Relaxed structures from a DFT study of Sb on S's site in free-standing monolayer 2H-MoS2

They can include metastable forms and reference structures, such as a clean host or a free molecule. Learned potentials proposed many of the starting structures, and made any amorphous part.

A slab (Mo36S71Sb, charge +2, net moment 1 μB), relaxed in HSE06:
108
Lattice="18.902 0 0 -9.451 16.3696 0 0 0 19" pbc="T T F"
S -0.003 1.818 7.63
S 3.154 1.832 7.637
S 15.75 1.827 7.637
S -1.587 4.548 7.635
S 1.587 4.541 7.638
S -7.882 15.448 7.636
S 7.884 15.455 7.638
S 6.304 1.822 7.659
S 9.449 1.821 7.661
S 12.601 1.825 7.658
S 4.727 4.548 7.663
S 11.027 4.546 7.66
S 14.169 4.549 7.661
S 7.878 4.552 7.661
S -3.153 7.273 7.655
S -0.002 7.272 7.655
S 3.156 7.275 7.66
S 6.305 7.273 7.662
S 9.448 7.274 7.663
S 12.6 7.278 7.66
S -4.731 10.001 7.659
S -1.575 10.005 7.654
S 1.58 9.999 7.655
S 4.727 10.001 7.662
S 7.878 10.005 7.661
S 11.027 9.999 7.66
S -6.302 12.73 7.655
S -3.149 12.729 7.654
S -0.001 12.731 7.656
S 3.154 12.734 7.656
S 6.307 12.727 7.66
S 9.448 12.726 7.662
S -4.729 15.46 7.655
S -1.574 15.466 7.654
S 1.579 15.46 7.656
S 4.726 15.46 7.658
Mo 0.007 0.017 9.17
Mo 3.133 0.013 9.191
Mo 6.297 0 9.205
Mo 12.602 0.007 9.206
Mo 15.767 0.008 9.193
Mo -1.56 2.725 9.171
Mo 1.554 2.713 9.169
Mo 4.725 2.729 9.208
Mo 7.875 2.734 9.211
Mo 11.025 2.728 9.211
Mo 14.182 2.728 9.207
Mo 0.002 5.436 9.191
Mo 3.149 5.453 9.209
Mo 6.3 5.455 9.212
Mo 9.456 5.454 9.212
Mo 12.597 5.462 9.211
Mo 15.749 5.454 9.204
Mo -4.722 8.181 9.209
Mo -1.578 8.185 9.203
Mo 1.574 8.18 9.205
Mo 4.731 8.181 9.212
Mo 7.875 8.189 9.213
Mo 11.023 8.182 9.211
Mo -6.303 10.917 9.209
Mo -3.153 10.91 9.205
Mo 0.005 10.908 9.204
Mo 3.151 10.917 9.207
Mo 6.301 10.91 9.212
Mo 9.455 10.907 9.212
Mo -4.725 13.639 9.203
Mo -1.577 13.647 9.204
Mo 1.575 13.64 9.205
Mo 4.732 13.638 9.206
Mo 7.88 13.647 9.209
Mo 11.023 13.639 9.205
Mo 0.004 16.368 9.206
S 3.129 1.812 10.745
S 15.776 1.813 10.745
S -1.561 4.536 10.744
S 1.558 4.529 10.745
S -0.003 7.262 10.745
S -7.877 15.477 10.744
S -4.738 15.465 10.744
S 4.734 15.466 10.745
S 7.884 15.487 10.745
S 6.301 1.815 10.757
S 9.449 1.817 10.758
S 12.604 1.82 10.758
S 4.725 4.546 10.76
S 7.878 4.55 10.763
S 11.028 4.545 10.763
S 14.172 4.549 10.755
S -3.146 7.273 10.756
S 3.149 7.276 10.758
S 6.304 7.273 10.763
S 9.449 7.274 10.762
S 12.602 7.279 10.761
S -4.727 10.003 10.756
S -1.573 10.004 10.753
S 1.576 10 10.755
S 4.722 10.003 10.76
S 7.877 10.006 10.763
S 11.03 10 10.761
S -6.298 12.736 10.756
S -3.149 12.731 10.753
S -0.003 12.731 10.752
S 3.152 12.736 10.756
S 6.304 12.732 10.759
S 9.451 12.728 10.757
S -1.576 15.463 10.755
S 1.579 15.458 10.755
Sb 0.001 1.819 11.37

A slab (Mo36S71Sb, charge -1), relaxed in r2SCAN+rVV10:
108
Lattice="19.0338 0 0 -9.5169 16.4837 0 0 0 19" pbc="T T F"
S 3.176 1.82 7.718
S 6.346 1.827 7.702
S 9.516 1.828 7.697
S 12.687 1.827 7.696
S 15.859 1.82 7.712
S -1.577 4.588 7.712
S 1.579 4.586 7.716
S 4.755 4.576 7.704
S 7.929 4.576 7.698
S 11.103 4.577 7.696
S 14.278 4.577 7.699
S -3.169 7.33 7.697
S 0.001 7.327 7.704
S 3.17 7.328 7.699
S 6.343 7.325 7.698
S 9.517 7.326 7.696
S 12.691 7.327 7.696
S -4.756 10.075 7.697
S -1.585 10.075 7.696
S 1.585 10.075 7.696
S 4.757 10.073 7.696
S 7.931 10.075 7.697
S 11.105 10.076 7.698
S -6.34 12.822 7.702
S -3.171 12.821 7.699
S -0.001 12.82 7.696
S 3.171 12.82 7.696
S 6.341 12.821 7.698
S 9.518 12.825 7.703
S -7.919 15.571 7.719
S -4.758 15.568 7.709
S -1.586 15.566 7.699
S 1.585 15.565 7.696
S 4.759 15.567 7.703
S 7.921 15.571 7.715
S 0.002 1.831 7.789
Mo 4.768 2.744 9.26
Mo 7.933 2.744 9.255
Mo 11.101 2.744 9.251
Mo 14.267 2.744 9.253
Mo 1.615 2.764 9.284
Mo 17.419 2.765 9.28
Mo -3.174 5.504 9.253
Mo 0 5.51 9.273
Mo 3.174 5.503 9.258
Mo 6.345 5.494 9.254
Mo 9.517 5.493 9.251
Mo 12.689 5.495 9.25
Mo -4.757 8.245 9.251
Mo -1.585 8.249 9.254
Mo 1.586 8.249 9.255
Mo 4.758 8.244 9.253
Mo 7.93 8.242 9.252
Mo 11.104 8.242 9.251
Mo -6.341 10.988 9.254
Mo -3.17 10.99 9.253
Mo 0.001 10.991 9.252
Mo 3.171 10.99 9.252
Mo 6.342 10.988 9.252
Mo 9.517 10.989 9.253
Mo -7.923 13.73 9.259
Mo -4.751 13.733 9.259
Mo -1.583 13.735 9.254
Mo 1.584 13.734 9.252
Mo 4.753 13.733 9.254
Mo 7.924 13.73 9.257
Mo -6.331 16.476 9.279
Mo -3.166 16.479 9.259
Mo 0 16.481 9.253
Mo 3.167 16.479 9.254
Mo 6.332 16.476 9.272
Mo 9.517 16.452 9.284
S 3.191 1.829 10.833
S 6.352 1.828 10.815
S 9.519 1.829 10.808
S 12.684 1.828 10.808
S 15.842 1.829 10.827
S -1.593 4.597 10.828
S 1.591 4.597 10.83
S 4.761 4.581 10.811
S 7.932 4.578 10.808
S 11.103 4.578 10.805
S 14.273 4.58 10.805
S -3.173 7.332 10.809
S 0 7.344 10.817
S 3.173 7.333 10.811
S 6.345 7.327 10.808
S 9.518 7.326 10.806
S 12.69 7.326 10.805
S -4.756 10.073 10.808
S -1.585 10.078 10.809
S 1.586 10.078 10.809
S 4.757 10.074 10.808
S 7.93 10.073 10.807
S 11.104 10.072 10.807
S -6.338 12.816 10.814
S -3.166 12.817 10.812
S 0.001 12.82 10.809
S 3.168 12.818 10.808
S 6.338 12.816 10.81
S 9.516 12.818 10.81
S -7.919 15.554 10.832
S -4.743 15.559 10.822
S -1.58 15.564 10.812
S 1.583 15.564 10.809
S 4.744 15.559 10.816
S 7.918 15.554 10.83
Sb -0.002 1.833 11.304

A slab (Mo36S71Sb, charge -1), relaxed in HSE06:
108
Lattice="18.902 0 0 -9.451 16.3696 0 0 0 19" pbc="T T F"
S 3.154 1.808 7.728
S 6.302 1.814 7.712
S 9.451 1.816 7.71
S 12.599 1.814 7.712
S 15.747 1.807 7.728
S 4.722 4.545 7.715
S 7.875 4.545 7.709
S 11.027 4.545 7.709
S 14.18 4.545 7.715
S -1.567 4.557 7.728
S 1.567 4.557 7.728
S -3.147 7.28 7.712
S 0 7.276 7.72
S 3.147 7.28 7.712
S 6.298 7.276 7.709
S 9.451 7.276 7.708
S 12.604 7.276 7.709
S -4.723 10.005 7.71
S -1.574 10.006 7.712
S 1.574 10.006 7.712
S 4.723 10.005 7.71
S 7.874 10.006 7.709
S 11.028 10.006 7.709
S -6.296 12.733 7.712
S -3.148 12.733 7.712
S 0 12.732 7.711
S 3.148 12.732 7.712
S 6.295 12.733 7.712
S 9.451 12.736 7.715
S -7.864 15.463 7.728
S -4.726 15.461 7.72
S -1.575 15.458 7.712
S 1.574 15.458 7.712
S 4.725 15.46 7.72
S 7.863 15.462 7.728
S 0 1.819 7.799
Mo 1.606 2.747 9.285
Mo 4.735 2.725 9.262
Mo 7.878 2.726 9.258
Mo 11.024 2.726 9.258
Mo 14.167 2.725 9.262
Mo 17.296 2.747 9.285
Mo -3.153 5.467 9.262
Mo 0 5.471 9.28
Mo 3.152 5.467 9.262
Mo 6.301 5.457 9.256
Mo 9.451 5.456 9.255
Mo 12.6 5.457 9.257
Mo -4.724 8.188 9.258
Mo -1.575 8.192 9.262
Mo 1.575 8.192 9.262
Mo 4.724 8.188 9.258
Mo 7.875 8.185 9.255
Mo 11.027 8.185 9.255
Mo -6.297 10.912 9.258
Mo -3.148 10.914 9.259
Mo 0 10.916 9.26
Mo 3.148 10.915 9.259
Mo 6.297 10.912 9.258
Mo 9.451 10.912 9.257
Mo -7.868 13.635 9.262
Mo -4.719 13.638 9.262
Mo -1.573 13.64 9.26
Mo 1.573 13.64 9.26
Mo 4.719 13.638 9.262
Mo 7.868 13.635 9.262
Mo 9.451 16.335 9.286
Mo -6.289 16.363 9.28
Mo -3.144 16.366 9.262
Mo 0 16.367 9.259
Mo 3.144 16.366 9.262
Mo 6.288 16.363 9.28
S 3.17 1.817 10.827
S 6.308 1.817 10.809
S 9.451 1.817 10.805
S 12.594 1.816 10.809
S 15.731 1.817 10.827
S 4.729 4.549 10.804
S 7.877 4.547 10.803
S 11.025 4.547 10.803
S 14.173 4.549 10.804
S -1.583 4.566 10.827
S 1.583 4.566 10.827
S -3.152 7.283 10.809
S 0 7.292 10.816
S 3.152 7.283 10.809
S 6.301 7.276 10.803
S 9.451 7.276 10.801
S 12.601 7.276 10.803
S -4.724 10.005 10.805
S -1.575 10.009 10.809
S 1.575 10.009 10.809
S 4.724 10.005 10.805
S 7.875 10.003 10.803
S 11.027 10.003 10.803
S -6.295 12.727 10.809
S -3.146 12.73 10.809
S 0 12.732 10.808
S 3.146 12.73 10.809
S 6.295 12.727 10.809
S 9.451 12.728 10.805
S -7.864 15.444 10.826
S 7.864 15.444 10.827
S -4.711 15.452 10.816
S -1.571 15.458 10.809
S 1.571 15.457 10.809
S 4.711 15.452 10.816
Sb -0.001 1.82 11.292

A slab (Mo36S71Sb, charge -2, net moment 1 μB), relaxed in r2SCAN+rVV10:
108
Lattice="19.0338 0 0 -9.5169 16.4837 0 0 0 19" pbc="T T F"
S 3.174 1.821 7.719
S 6.347 1.827 7.702
S 9.52 1.83 7.7
S 12.69 1.828 7.702
S 15.862 1.82 7.719
S -1.576 4.586 7.718
S 1.578 4.585 7.72
S 4.756 4.577 7.703
S 7.93 4.577 7.699
S 11.107 4.576 7.7
S 14.283 4.576 7.705
S -3.167 7.328 7.704
S 0.003 7.326 7.709
S 3.17 7.329 7.703
S 6.343 7.325 7.7
S 9.519 7.327 7.698
S 12.693 7.327 7.699
S -4.754 10.075 7.7
S -1.584 10.075 7.703
S 1.586 10.074 7.703
S 4.759 10.076 7.701
S 7.931 10.077 7.7
S 11.106 10.075 7.699
S -6.34 12.823 7.703
S -3.169 12.82 7.702
S 0.003 12.822 7.702
S 3.172 12.822 7.703
S 6.342 12.821 7.702
S 9.519 12.827 7.704
S -7.92 15.572 7.717
S -4.756 15.569 7.708
S -1.585 15.567 7.702
S 1.588 15.566 7.703
S 4.761 15.569 7.711
S 7.921 15.573 7.719
S 0.002 1.832 7.794
Mo 9.519 -0.001 9.255
Mo 12.686 -0.001 9.259
Mo 4.768 2.746 9.257
Mo 7.934 2.745 9.253
Mo 11.104 2.745 9.254
Mo 14.27 2.743 9.258
Mo 1.614 2.762 9.286
Mo 17.422 2.765 9.286
Mo -3.17 5.501 9.258
Mo -0.001 5.508 9.277
Mo 3.177 5.502 9.258
Mo 6.345 5.494 9.252
Mo 9.519 5.494 9.251
Mo 12.692 5.495 9.253
Mo -4.756 8.244 9.254
Mo -1.582 8.248 9.259
Mo 1.587 8.247 9.259
Mo 4.758 8.245 9.254
Mo 7.932 8.243 9.251
Mo 11.106 8.243 9.251
Mo -6.341 10.989 9.254
Mo -3.17 10.99 9.255
Mo 0.001 10.991 9.256
Mo 3.172 10.991 9.255
Mo 6.344 10.99 9.254
Mo 9.519 10.99 9.253
Mo -7.924 13.733 9.257
Mo -4.751 13.736 9.258
Mo -1.583 13.736 9.256
Mo 1.586 13.736 9.256
Mo 4.756 13.733 9.259
Mo 7.925 13.733 9.257
Mo -6.333 16.475 9.275
Mo -3.166 16.481 9.258
Mo 6.335 16.478 9.277
Mo 9.519 16.451 9.285
S 3.192 1.828 10.828
S 6.352 1.829 10.81
S 9.52 1.832 10.807
S 12.684 1.831 10.812
S 15.845 1.828 10.831
S -1.592 4.597 10.832
S 1.594 4.596 10.829
S 4.763 4.581 10.808
S 7.932 4.579 10.804
S 11.104 4.579 10.804
S 14.276 4.58 10.807
S -3.172 7.331 10.81
S 0.003 7.343 10.819
S 3.175 7.332 10.811
S 6.346 7.326 10.804
S 9.519 7.327 10.803
S 12.69 7.328 10.805
S -4.756 10.075 10.807
S -1.586 10.079 10.811
S 1.588 10.077 10.81
S 4.76 10.075 10.807
S 7.932 10.074 10.804
S 11.105 10.072 10.805
S -6.339 12.818 10.81
S -3.167 12.818 10.81
S 0.002 12.822 10.81
S 3.169 12.819 10.811
S 6.342 12.816 10.811
S 9.519 12.819 10.807
S -7.917 15.553 10.83
S -4.742 15.561 10.818
S -1.582 15.567 10.81
S 1.584 15.565 10.811
S 4.747 15.56 10.819
S 7.92 15.555 10.83
Sb 0.002 1.831 11.302

A slab (Mo36S71Sb, charge -2, net moment 1 μB), relaxed in r2SCAN+rVV10:
108
Lattice="19.0338 0 0 -9.5169 16.4837 0 0 0 19" pbc="T T F"
S 3.174 1.82 7.718
S 6.344 1.827 7.703
S 9.516 1.828 7.7
S 12.69 1.827 7.703
S 15.86 1.82 7.718
S -1.577 4.585 7.719
S 1.577 4.585 7.719
S 4.753 4.574 7.705
S 7.93 4.576 7.699
S 11.103 4.576 7.699
S 14.28 4.575 7.704
S -3.17 7.329 7.701
S 0 7.324 7.71
S 3.17 7.328 7.702
S 6.341 7.325 7.7
S 9.516 7.324 7.698
S 12.693 7.325 7.7
S -4.757 10.073 7.7
S -1.584 10.074 7.702
S 1.584 10.074 7.702
S 4.756 10.072 7.7
S 7.93 10.075 7.7
S 11.103 10.076 7.7
S -6.341 12.822 7.703
S -3.172 12.821 7.703
S -0.001 12.819 7.702
S 3.172 12.821 7.702
S 6.341 12.822 7.703
S 9.517 12.824 7.704
S -7.921 15.573 7.721
S -4.76 15.567 7.71
S -1.585 15.566 7.702
S 1.585 15.566 7.702
S 4.759 15.566 7.709
S 7.921 15.572 7.72
S 0 1.83 7.795
Mo 4.764 2.743 9.258
Mo 7.932 2.745 9.254
Mo 11.101 2.745 9.253
Mo 14.269 2.744 9.258
Mo 1.615 2.762 9.286
Mo 17.419 2.762 9.286
Mo -3.173 5.502 9.257
Mo 0 5.507 9.276
Mo 3.171 5.502 9.257
Mo 6.344 5.493 9.253
Mo 9.517 5.492 9.251
Mo 12.689 5.493 9.252
Mo -4.757 8.243 9.253
Mo -1.587 8.246 9.258
Mo 1.587 8.246 9.258
Mo 4.757 8.243 9.254
Mo 7.93 8.241 9.251
Mo 11.104 8.241 9.251
Mo -6.342 10.989 9.254
Mo -3.171 10.989 9.255
Mo 0 10.99 9.255
Mo 3.171 10.989 9.254
Mo 6.341 10.988 9.254
Mo 9.517 10.99 9.253
Mo -7.926 13.73 9.258
Mo -4.754 13.733 9.259
Mo -1.585 13.735 9.256
Mo 1.584 13.735 9.256
Mo 4.754 13.734 9.258
Mo 7.926 13.73 9.258
Mo -6.332 16.479 9.277
Mo -3.169 16.479 9.259
Mo 0 16.482 9.255
Mo 3.169 16.478 9.258
Mo 6.332 16.478 9.276
Mo 9.516 16.453 9.287
S 3.191 1.828 10.832
S 6.349 1.829 10.81
S 9.517 1.829 10.807
S 12.684 1.829 10.81
S 15.842 1.828 10.831
S -1.592 4.596 10.83
S 1.591 4.596 10.831
S 4.76 4.579 10.807
S 7.932 4.578 10.805
S 11.102 4.579 10.805
S 14.273 4.579 10.807
S -3.175 7.332 10.811
S 0 7.341 10.818
S 3.174 7.331 10.811
S 6.344 7.326 10.804
S 9.516 7.324 10.802
S 12.69 7.326 10.804
S -4.758 10.072 10.807
S -1.585 10.077 10.81
S 1.585 10.078 10.81
S 4.757 10.072 10.807
S 7.931 10.072 10.804
S 11.102 10.073 10.804
S -6.34 12.816 10.811
S -3.169 12.818 10.81
S 0 12.819 10.809
S 3.169 12.818 10.809
S 6.339 12.816 10.811
S 9.517 12.816 10.809
S -7.919 15.553 10.83
S -4.745 15.558 10.819
S -1.581 15.565 10.81
S 1.581 15.566 10.81
S 4.744 15.558 10.819
S 7.918 15.553 10.83
Sb 0 1.831 11.302

A slab (Mo36S71Sb, charge +1, net moment 2 μB), relaxed in rev-vdW-DF2:
108
Lattice="19.0201 0 0 -9.5101 16.4719 0 0 0 19" pbc="T T F"
S 0.002 1.831 7.632
S 3.173 1.838 7.631
S 6.341 1.834 7.645
S 9.509 1.833 7.644
S 12.678 1.834 7.64
S 15.849 1.839 7.625
S -1.593 4.575 7.626
S 1.595 4.574 7.629
S 4.759 4.577 7.648
S 7.925 4.576 7.644
S 11.093 4.577 7.642
S 14.261 4.579 7.642
S -3.174 7.322 7.64
S 0 7.319 7.643
S 3.175 7.32 7.643
S 6.342 7.32 7.644
S 9.51 7.32 7.644
S 12.678 7.322 7.641
S -4.758 10.066 7.643
S -1.587 10.065 7.639
S 1.587 10.065 7.639
S 4.758 10.064 7.643
S 7.926 10.064 7.642
S 11.095 10.065 7.642
S -6.342 12.809 7.643
S -3.172 12.812 7.641
S -0.001 12.812 7.641
S 3.172 12.811 7.638
S 6.343 12.808 7.64
S 9.511 12.807 7.644
S -7.93 15.551 7.63
S -4.758 15.558 7.647
S -1.587 15.559 7.642
S 1.584 15.559 7.639
S 4.757 15.558 7.641
S 7.932 15.55 7.626
Mo 0 0.015 9.186
Mo 3.156 0.009 9.205
Mo 6.34 0.003 9.213
Mo 9.51 0 9.21
Mo 12.68 0.003 9.207
Mo 15.864 0.008 9.199
Mo -1.572 2.739 9.184
Mo 1.573 2.738 9.188
Mo 4.754 2.747 9.214
Mo 7.925 2.747 9.215
Mo 11.095 2.747 9.211
Mo 14.266 2.747 9.207
Mo -3.171 5.49 9.208
Mo 0 5.475 9.201
Mo 3.171 5.49 9.212
Mo 6.344 5.493 9.215
Mo 9.51 5.491 9.213
Mo 12.676 5.493 9.211
Mo -1.588 8.235 9.208
Mo 1.588 8.235 9.209
Mo 4.757 8.235 9.213
Mo 7.925 8.236 9.213
Mo 11.095 8.236 9.212
Mo 14.263 8.235 9.211
Mo -3.171 10.981 9.209
Mo 0 10.979 9.208
Mo 3.171 10.981 9.208
Mo 6.342 10.98 9.211
Mo 9.51 10.976 9.212
Mo 12.678 10.98 9.213
Mo -7.927 13.727 9.211
Mo -4.757 13.725 9.211
Mo -1.587 13.728 9.209
Mo 1.587 13.728 9.207
Mo 4.758 13.725 9.207
Mo 7.927 13.727 9.209
S 3.155 1.826 10.775
S 6.341 1.83 10.783
S 9.511 1.83 10.78
S 12.68 1.83 10.777
S 15.863 1.825 10.768
S -1.574 4.566 10.769
S 1.572 4.568 10.772
S 4.759 4.579 10.781
S 7.928 4.577 10.784
S 11.094 4.576 10.781
S 14.262 4.578 10.775
S -3.17 7.321 10.778
S -0.001 7.314 10.771
S 3.17 7.323 10.78
S 6.342 7.323 10.783
S 9.511 7.321 10.781
S 12.679 7.321 10.781
S -4.755 10.066 10.779
S -1.584 10.065 10.777
S 1.585 10.066 10.777
S 4.755 10.067 10.779
S 7.925 10.065 10.782
S 11.095 10.064 10.782
S -6.34 12.811 10.781
S -3.17 12.811 10.779
S 0.001 12.811 10.775
S 3.171 12.813 10.776
S 6.339 12.812 10.778
S 9.509 12.807 10.777
S -7.929 15.572 10.773
S -4.762 15.56 10.774
S -1.585 15.556 10.779
S 1.587 15.556 10.776
S 4.762 15.561 10.768
S 7.926 15.572 10.769
Sb 0.001 1.83 11.375

A slab (Mo36S71Sb, net moment 1 μB), relaxed in rev-vdW-DF2:
108
Lattice="19.0201 0 0 -9.5101 16.4719 0 0 0 19" pbc="T T F"
S 0.009 1.836 7.706
S 3.179 1.829 7.668
S 6.346 1.829 7.659
S 9.511 1.829 7.657
S 12.674 1.829 7.656
S 15.839 1.829 7.65
S -1.577 4.564 7.678
S 1.587 4.582 7.669
S 4.762 4.58 7.659
S 7.931 4.577 7.658
S 11.1 4.578 7.662
S 14.27 4.577 7.671
S -3.168 7.313 7.676
S -0.001 7.314 7.675
S 3.171 7.326 7.66
S 6.344 7.325 7.658
S 9.516 7.325 7.663
S 12.685 7.322 7.67
S -4.757 10.066 7.675
S -1.589 10.061 7.671
S 1.581 10.065 7.662
S 4.755 10.067 7.658
S 7.93 10.069 7.662
S 11.099 10.07 7.67
S -6.346 12.817 7.676
S -3.176 12.81 7.671
S -0.006 12.807 7.663
S 3.165 12.808 7.656
S 6.337 12.807 7.657
S 9.514 12.816 7.671
S 7.919 15.548 7.65
S -7.932 15.57 7.677
S -4.76 15.558 7.674
S -1.588 15.553 7.661
S 1.579 15.553 7.655
S 4.749 15.553 7.656
Mo 3.177 0.017 9.244
Mo 6.344 0.001 9.232
Mo 15.846 -0.001 9.225
Mo 18.98 0.002 9.227
Mo 7.93 2.746 9.226
Mo 11.094 2.745 9.227
Mo 14.258 2.738 9.228
Mo 17.414 2.709 9.228
Mo 4.768 2.75 9.227
Mo -3.166 5.483 9.243
Mo 0.017 5.487 9.246
Mo 3.181 5.499 9.228
Mo 6.348 5.495 9.225
Mo 9.514 5.492 9.228
Mo 12.681 5.49 9.235
Mo -4.753 8.234 9.243
Mo -1.584 8.233 9.242
Mo 1.587 8.238 9.233
Mo 4.758 8.239 9.227
Mo 7.928 8.238 9.229
Mo 11.098 8.238 9.236
Mo -6.341 10.985 9.243
Mo -3.171 10.981 9.24
Mo -0.001 10.98 9.233
Mo 3.168 10.981 9.227
Mo 6.339 10.981 9.227
Mo 9.51 10.983 9.235
Mo -7.929 13.735 9.243
Mo -4.757 13.728 9.241
Mo -1.587 13.726 9.233
Mo 1.582 13.725 9.226
Mo 4.75 13.722 9.223
Mo 7.916 13.725 9.228
Mo -0.001 16.47 9.226
Mo 3.163 16.469 9.223
Mo 1.612 2.759 9.251
S 3.196 1.839 10.815
S 6.349 1.833 10.797
S 9.511 1.829 10.794
S 12.672 1.824 10.794
S 15.832 1.81 10.804
S -1.568 4.549 10.802
S 1.605 4.591 10.815
S 4.767 4.582 10.793
S 7.929 4.577 10.794
S 11.094 4.573 10.798
S 14.262 4.568 10.802
S -3.167 7.316 10.811
S 0.006 7.324 10.807
S 3.177 7.327 10.798
S 6.343 7.324 10.795
S 9.51 7.321 10.799
S 12.679 7.318 10.805
S -4.755 10.066 10.809
S -1.583 10.067 10.806
S 1.587 10.068 10.8
S 4.754 10.067 10.795
S 7.922 10.067 10.798
S 11.093 10.067 10.806
S -6.343 12.817 10.81
S -3.168 12.813 10.806
S 0.001 12.812 10.798
S 3.166 12.81 10.793
S 6.331 12.809 10.795
S 9.502 12.814 10.802
S -7.938 15.587 10.801
S -4.749 15.56 10.805
S -1.582 15.557 10.799
S 1.582 15.554 10.793
S 4.747 15.552 10.789
S 7.9 15.554 10.803
Sb 0.027 1.847 11.35

A slab (Mo36S71Sb, charge -1), relaxed in rev-vdW-DF2:
108
Lattice="19.0201 0 0 -9.5101 16.4719 0 0 0 19" pbc="T T F"
S 3.172 1.819 7.703
S 6.341 1.825 7.685
S 9.509 1.827 7.679
S 12.678 1.825 7.679
S 15.849 1.819 7.697
S -1.576 4.583 7.697
S 1.576 4.582 7.701
S 4.751 4.572 7.686
S 7.922 4.573 7.68
S 11.095 4.573 7.677
S 14.268 4.574 7.681
S -3.167 7.325 7.68
S 0 7.322 7.687
S 3.167 7.324 7.682
S 6.337 7.32 7.68
S 9.509 7.321 7.678
S 12.682 7.322 7.677
S -4.753 10.069 7.679
S -1.584 10.069 7.68
S 1.583 10.068 7.679
S 4.752 10.067 7.678
S 7.924 10.069 7.679
S 11.096 10.07 7.68
S -6.335 12.814 7.685
S -3.168 12.813 7.682
S -0.001 12.812 7.679
S 3.167 12.812 7.679
S 6.336 12.813 7.681
S 9.511 12.817 7.686
S -7.915 15.562 7.704
S -4.755 15.557 7.692
S -1.586 15.554 7.682
S 1.583 15.554 7.679
S 4.755 15.556 7.686
S 7.916 15.562 7.7
S 0.001 1.831 7.773
Mo 7.927 2.742 9.249
Mo 11.093 2.742 9.245
Mo 14.256 2.742 9.247
Mo -3.172 5.501 9.248
Mo 6.34 5.491 9.248
Mo 9.51 5.49 9.244
Mo 12.679 5.491 9.244
Mo -4.754 8.24 9.246
Mo -1.584 8.244 9.25
Mo 4.753 8.239 9.247
Mo 7.924 8.237 9.245
Mo 11.095 8.237 9.244
Mo -6.337 10.981 9.248
Mo -3.168 10.983 9.248
Mo 0 10.984 9.248
Mo 3.167 10.983 9.247
Mo 6.336 10.981 9.246
Mo 9.51 10.982 9.247
Mo 1.582 13.725 9.247
Mo 4.748 13.723 9.25
Mo 0 16.469 9.248
Mo 3.164 16.467 9.249
Mo 4.764 2.742 9.255
Mo 1.612 2.761 9.281
Mo 17.407 2.762 9.277
Mo -0.001 5.507 9.269
Mo 3.171 5.5 9.253
Mo 1.584 8.244 9.251
Mo -7.918 13.721 9.254
Mo -4.748 13.724 9.255
Mo -1.583 13.725 9.25
Mo 7.917 13.721 9.251
Mo 9.509 16.442 9.282
Mo -6.326 16.465 9.275
Mo -3.164 16.468 9.255
Mo 6.326 16.464 9.268
S 3.189 1.827 10.841
S 6.347 1.828 10.822
S 9.511 1.828 10.815
S 12.674 1.827 10.815
S 15.83 1.827 10.835
S -1.592 4.595 10.835
S 1.589 4.596 10.838
S 4.756 4.578 10.817
S 7.926 4.576 10.813
S 11.095 4.575 10.811
S 14.263 4.577 10.812
S -3.171 7.328 10.816
S 0 7.34 10.825
S 3.17 7.329 10.818
S 6.34 7.322 10.813
S 9.51 7.321 10.811
S 12.68 7.321 10.811
S -4.753 10.066 10.815
S -1.584 10.071 10.817
S 1.585 10.072 10.817
S 4.753 10.068 10.814
S 7.924 10.066 10.813
S 11.095 10.066 10.813
S -6.334 12.807 10.821
S -3.164 12.808 10.82
S 0.001 12.811 10.817
S 3.165 12.809 10.816
S 6.333 12.807 10.817
S 9.509 12.81 10.816
S -7.913 15.543 10.839
S -4.739 15.548 10.83
S 4.738 15.548 10.824
S 7.91 15.543 10.837
S -1.579 15.554 10.82
S 1.581 15.553 10.816
Sb -0.003 1.833 11.323
